Relaxed crystal structures

TlVF4 (P21/m), relaxed in r2SCAN+U:
{"group": "P2_1/m", "cell": {"a": 3.9, "b": 7.689, "c": 6.432, "beta": 96.04}, "sites": [["Tl", "2e", 0.3632, 0.25, 0.5031], ["V", "2a", 0, 0, 0], ["F", "2b", 0.5, 0, 0], ["F", "2e", 0.0183, 0.25, 0.0769], ["F", "4f", 0.0546, 0.552, 0.2893]]}
